Relaxed structures: Pnma PtSi(101) on P63/mmc LaSeF(0001)

2 cells of PtSi(101) on 4 of LaSeF(0001), with [010] along [01-10]; the film is strained by +3.0% and +1.0% in the plane and −1.4% along its normal. The learned potential PET-MAD placed the film on the substrate, for up to three pairs of terminations. DFT then relaxed up to 6 Å on each side of the interface, with the rest of the substrate held and the rest of the film rigid, and the same atoms of each slab alone.

The interface (20 F, 20 La, 24 Pt, 20 Se and 24 Si atoms), relaxed in r2SCAN+rVV10:
108
Lattice="-6.308 -3.642 0 4.2054 -7.2839 0 0 0 46.08" pbc="T T F"
Se -4.077 -7.21 7.092
Se -6.18 -3.568 7.092
F -0.27 -5.011 8.378
F -2.372 -1.369 8.378
La 2.196 -6.018 8.678
La 0.093 -2.376 8.678
F -2.004 -8.444 9.016
F -4.106 -4.803 9.016
La -2.202 -6.13 9.121
La -4.304 -2.488 9.121
Se 0.065 -7.244 10.953
Se 2.031 -3.683 10.988
Se -2.038 -3.602 10.953
Se -0.072 -0.041 10.988
La -2.103 -8.498 13.021
F -2.103 -6.07 13.021
F 2.103 -6.07 13.021
La -4.205 -4.856 13.021
La 0 -4.856 13.021
F -4.205 -2.428 13.021
F 0 -2.428 13.021
La -2.103 -1.214 13.021
Se 0 -7.284 15.069
Se -2.103 -3.642 15.069
Se 2.103 -3.642 15.069
Se 0 0 15.069
F -2.103 -8.498 17.117
La -2.103 -6.07 17.117
La 2.103 -6.07 17.117
F -4.205 -4.856 17.117
F 0 -4.856 17.117
La -4.205 -2.428 17.117
La 0 -2.428 17.117
F -2.103 -1.214 17.117
Se 0 -7.284 19.165
Se -2.103 -3.642 19.165
Se 2.103 -3.642 19.165
Se 0 0 19.165
La -2.103 -8.498 21.214
F -2.103 -6.07 21.214
F 2.103 -6.07 21.214
La -4.205 -4.856 21.214
La 0 -4.856 21.214
F -4.205 -2.428 21.214
F 0 -2.428 21.214
La -2.103 -1.214 21.214
Se 0.025 -7.342 23.238
Se 2.083 -3.641 23.223
Se 4.199 -7.285 23.34
Se -2.139 -3.582 23.264
La -2.118 -6.076 25.025
F 0.151 -4.764 25.195
La -0.049 -2.475 25.342
La 2.105 -6.123 25.383
La -0.01 -9.63 25.539
F -2.245 -8.514 25.505
F -4.375 -4.907 25.482
F -2.035 -1.237 25.557
Se -0.184 -6.951 26.93
Se -2.168 -4.053 27.084
Pt 3.303 -6.465 28.649
Pt -0.002 -8.64 28.718
Pt -3.528 -5.553 28.739
Pt -0.321 -3.523 28.735
Si -4.936 -3.561 28.827
Si -1.735 -1.427 28.802
Si 0.998 -5.633 29.12
Si -2.337 -7.655 29.303
Si -1.712 -4.897 30.154
Si 1.435 -3.119 30.218
Si 0.62 -9.198 30.901
Si 3.815 -7.3 30.896
Pt -0.422 -6.89 30.89
Pt 2.656 -5.128 31.119
Pt -4.311 -4.282 31.144
Pt -1.195 -2.36 31.112
Pt -1.228 -9.358 32.636
Pt 1.913 -7.538 32.64
Pt -1.788 -4.943 32.56
Pt 1.332 -3.09 32.616
Si -2.506 -7.264 32.759
Si 0.631 -5.447 32.751
Si -4.223 -4.256 33.463
Si -1.069 -2.435 33.463
Si 0.505 -8.78 34.212
Si 3.659 -6.959 34.212
Si -1.256 -5.756 34.929
Si 1.898 -3.935 34.929
Pt -2.487 -3.62 35.031
Pt 0.667 -1.799 35.031
Pt -1.997 -8.123 35.092
Pt 1.157 -6.302 35.092
Pt 0.513 -8.818 36.557
Pt 3.667 -6.997 36.557
Pt -3.213 -5.998 36.603
Pt -0.059 -4.178 36.603
Si -4.469 -3.829 36.794
Si -1.315 -2.008 36.794
Si -2.05 -8.027 37.509
Si 1.104 -6.206 37.509
Si -1.517 -5.299 38.404
Si 1.637 -3.478 38.404
Pt -0.304 -7.41 38.891
Pt 2.85 -5.589 38.891
Pt -4.049 -4.583 38.934
Pt -0.895 -2.762 38.934
Si -3.268 -2.288 39.012
Si -0.114 -0.467 39.012

The strained slab of Pnma PtSi(101) alone (24 Pt and 24 Si atoms), relaxed in r2SCAN+rVV10:
48
Lattice="-6.308 -3.642 0 4.2054 -7.2839 0 0 0 24" pbc="T T F"
Si -4.92 -3.49 6.792
Si -1.767 -1.658 6.799
Pt 0.053 -8.537 6.894
Pt 3.218 -6.705 6.895
Pt -3.575 -5.551 7.001
Pt -0.422 -3.725 7.005
Si -2.308 -7.624 7.501
Si 0.849 -5.796 7.503
Si -1.798 -4.977 8.352
Si 1.356 -3.153 8.355
Si 0.628 -9.139 9.06
Si 3.784 -7.317 9.061
Pt -0.538 -6.979 9.248
Pt 2.614 -5.157 9.253
Pt -4.364 -4.141 9.303
Pt -1.21 -2.317 9.302
Pt -1.315 -9.327 10.847
Pt 1.839 -7.506 10.848
Pt -1.863 -4.853 10.76
Pt 1.291 -3.032 10.762
Si -2.58 -7.216 10.92
Si 0.573 -5.395 10.92
Si -4.292 -4.216 11.627
Si -1.138 -2.395 11.627
Si 0.437 -8.74 12.376
Si 3.591 -6.919 12.376
Si -1.325 -5.716 13.093
Si 1.829 -3.895 13.093
Pt -2.555 -3.58 13.194
Pt 0.598 -1.759 13.194
Pt -2.066 -8.083 13.255
Pt 1.088 -6.262 13.255
Pt 0.444 -8.777 14.72
Pt 3.599 -6.956 14.72
Pt -3.281 -5.958 14.766
Pt -0.127 -4.137 14.766
Si -4.538 -3.788 14.957
Si -1.384 -1.967 14.957
Si -2.119 -7.986 15.673
Si 1.035 -6.165 15.673
Si -1.586 -5.259 16.568
Si 1.568 -3.438 16.568
Pt -0.372 -7.37 17.055
Pt 2.781 -5.549 17.055
Pt -4.118 -4.543 17.098
Pt -0.964 -2.722 17.098
Si -3.337 -2.247 17.175
Si -0.183 -0.426 17.175

The interface (20 F, 20 La, 24 Pt, 20 Se and 24 Si atoms), relaxed in r2SCAN+rVV10:
108
Lattice="-6.308 -3.642 0 4.2054 -7.2839 0 0 0 48" pbc="T T F"
F -1.533 -8.174 7.02
F -3.636 -4.532 7.02
La -2.314 -6.198 8.129
La -4.417 -2.556 8.129
Se -0.035 -7.305 9.727
Se -2.137 -3.663 9.727
Se 2.102 -3.642 9.804
Se -0.001 0 9.804
La -2.107 -8.504 11.819
F -2.072 -6.056 11.836
F 2.086 -6.083 11.8
La -4.209 -4.862 11.819
La 0.014 -4.853 11.798
F -4.175 -2.413 11.836
F -0.017 -2.442 11.8
La -2.088 -1.211 11.798
Se 0 -7.284 13.867
Se -2.103 -3.642 13.867
Se 2.103 -3.642 13.867
Se 0 0 13.867
F -2.103 -8.498 15.915
La -2.103 -6.07 15.915
La 2.103 -6.07 15.915
F -4.205 -4.856 15.915
F 0 -4.856 15.915
La -4.205 -2.428 15.915
La 0 -2.428 15.915
F -2.103 -1.214 15.915
Se 0 -7.284 17.964
Se -2.103 -3.642 17.964
Se 2.103 -3.642 17.964
Se 0 0 17.964
La -2.103 -8.498 20.012
F -2.103 -6.07 20.012
F 2.103 -6.07 20.012
La -4.205 -4.856 20.012
La 0 -4.856 20.012
F -4.205 -2.428 20.012
F 0 -2.428 20.012
La -2.103 -1.214 20.012
Se 0 -7.284 22.06
Se -2.103 -3.642 22.06
Se 2.103 -3.642 22.06
Se 0 0 22.06
La 0.018 -9.696 24.11
F -2.129 -8.515 24.12
La -2.068 -6.062 24.092
La 2.098 -6.082 24.121
F 0.039 -4.838 24.102
La -0.001 -2.425 24.102
F -2.077 -1.199 24.102
F -4.216 -4.869 24.157
Se 0.003 -7.274 26.108
Se -2.032 -3.616 26.101
Se -4.19 -7.293 26.228
Se -6.301 -3.64 26.23
La -3.953 -4.763 27.728
La -1.933 -8.366 27.819
F -0.265 -9.832 28.613
F -2.215 -6.19 28.746
Si -5.122 -5.668 30.735
Si -1.876 -3.7 30.736
Pt -4.265 -3.389 30.738
Pt -1.136 -1.448 30.748
Pt -3.86 -7.793 30.787
Pt -0.67 -5.884 30.78
Si -2.659 -9.867 31.304
Si 0.576 -8.002 31.302
Si -2.08 -7.16 32.16
Si 1.063 -5.349 32.203
Si -3.911 -4.109 32.887
Si -0.737 -2.237 32.906
Pt -0.887 -9.198 33.036
Pt 2.245 -7.371 33.119
Pt -4.69 -6.413 33.132
Pt -1.532 -4.563 33.117
Pt -2.162 -7.068 34.581
Pt 0.974 -5.239 34.611
Si -2.882 -9.429 34.745
Si 0.26 -7.619 34.743
Pt -5.848 -4.27 34.668
Pt -2.695 -2.461 34.664
Si -4.62 -6.44 35.459
Si -1.466 -4.619 35.459
Si -4.097 -3.68 36.208
Si -0.943 -1.859 36.208
Si -1.653 -7.94 36.925
Si 1.501 -6.119 36.925
Pt -2.884 -5.804 37.026
Pt 0.27 -3.983 37.026
Pt -2.394 -10.307 37.088
Pt 0.76 -8.486 37.088
Pt -3.61 -8.183 38.599
Pt -0.456 -6.362 38.599
Pt -4.089 -3.718 38.553
Pt -0.935 -1.897 38.553
Si -4.866 -6.013 38.79
Si -1.712 -4.192 38.79
Si -2.447 -10.211 39.505
Si 0.707 -8.39 39.505
Si -1.914 -7.484 40.4
Si 1.24 -5.663 40.4
Pt -0.701 -9.595 40.887
Pt 2.453 -7.774 40.887
Pt -4.446 -6.768 40.93
Pt -1.292 -4.947 40.93
Si -3.665 -4.472 41.008
Si -0.511 -2.651 41.008
